Relaxed crystal structures

LaNiPbH2 (P63/mmc), relaxed in r2SCAN:
{"group": "P6_3/mmc", "cell": {"a": 4.502, "c": 8.736}, "sites": [["La", "2a", 0, 0, 0], ["Ni", "2c", "1/3", "2/3", 0.25], ["Pb", "2d", "1/3", "2/3", 0.75], ["H", "4f", "1/3", "2/3", 0.07]]}

La2MgNi2 (P4/mbm), relaxed in r2SCAN:
{"group": "P4/mbm", "cell": {"a": 7.632, "c": 3.889}, "sites": [["La", "4h", 0.1731, 0.6731, 0.5], ["Ni", "4g", 0.3805, 0.8805, 0], ["Mg", "2a", 0, 0, 0]]}

LaNiCu4 (P-6m2), relaxed in r2SCAN:
{"group": "P-6m2", "cell": {"a": 5.079, "c": 4.053}, "sites": [["La", "1a", 0, 0, 0], ["Ni", "1c", "1/3", "2/3", 0], ["Cu", "1e", "2/3", "1/3", 0], ["Cu", "3k", 0.4989, 0.5011, 0.5]]}

LaNiPb (P63/mmc), relaxed in r2SCAN:
{"group": "P6_3/mmc", "cell": {"a": 4.582, "c": 8.21}, "sites": [["La", "2a", 0, 0, 0], ["Ni", "2c", "1/3", "2/3", 0.25], ["Pb", "2d", "1/3", "2/3", 0.75]]}

LaNiCu4 (Cmmm), relaxed in r2SCAN:
{"group": "Cmmm", "cell": {"a": 5.099, "b": 8.873, "c": 4.007}, "sites": [["La", "2a", 0, 0, 0], ["Ni", "2c", 0.5, 0, 0.5], ["Cu", "4i", 0, 0.3364, 0], ["Cu", "4f", 0.25, 0.25, 0.5]]}

LaCuPb (P63mc), relaxed in r2SCAN:
{"group": "P6_3mc", "cell": {"a": 4.697, "c": 7.993}, "sites": [["La", "2a", 0, 0, 0], ["Cu", "2b", "1/3", "2/3", 0.3037], ["Pb", "2b", "1/3", "2/3", 0.7311]]}

La2NiCuSn2 (P-6m2), relaxed in r2SCAN:
{"group": "P-6m2", "cell": {"a": 4.462, "c": 8.675}, "sites": [["La", "2g", 0, 0, 0.2436], ["Ni", "1c", "1/3", "2/3", 0], ["Cu", "1f", "2/3", "1/3", 0.5], ["Sn", "1d", "1/3", "2/3", 0.5], ["Sn", "1e", "2/3", "1/3", 0]]}

La2NiAuSn2 (P3m1), relaxed in r2SCAN:
{"group": "P3m1", "cell": {"a": 4.642, "c": 8.122}, "sites": [["La", "1a", 0, 0, 0.01], ["La", "1a", 0, 0, 0.4897], ["Ni", "1b", "1/3", "2/3", 0.2954], ["Sn", "1c", "2/3", "1/3", 0.2423], ["Au", "1c", "2/3", "1/3", 0.7933], ["Sn", "1b", "1/3", "2/3", 0.723]]}

La2NiAgSn2 (P3m1), relaxed in r2SCAN:
{"group": "P3m1", "cell": {"a": 4.702, "c": 7.949}, "sites": [["La", "1a", 0, 0, 0.012], ["La", "1a", 0, 0, 0.4885], ["Ni", "1b", "1/3", "2/3", 0.2934], ["Sn", "1c", "2/3", "1/3", 0.2387], ["Ag", "1c", "2/3", "1/3", 0.7851], ["Sn", "1b", "1/3", "2/3", 0.7233]]}
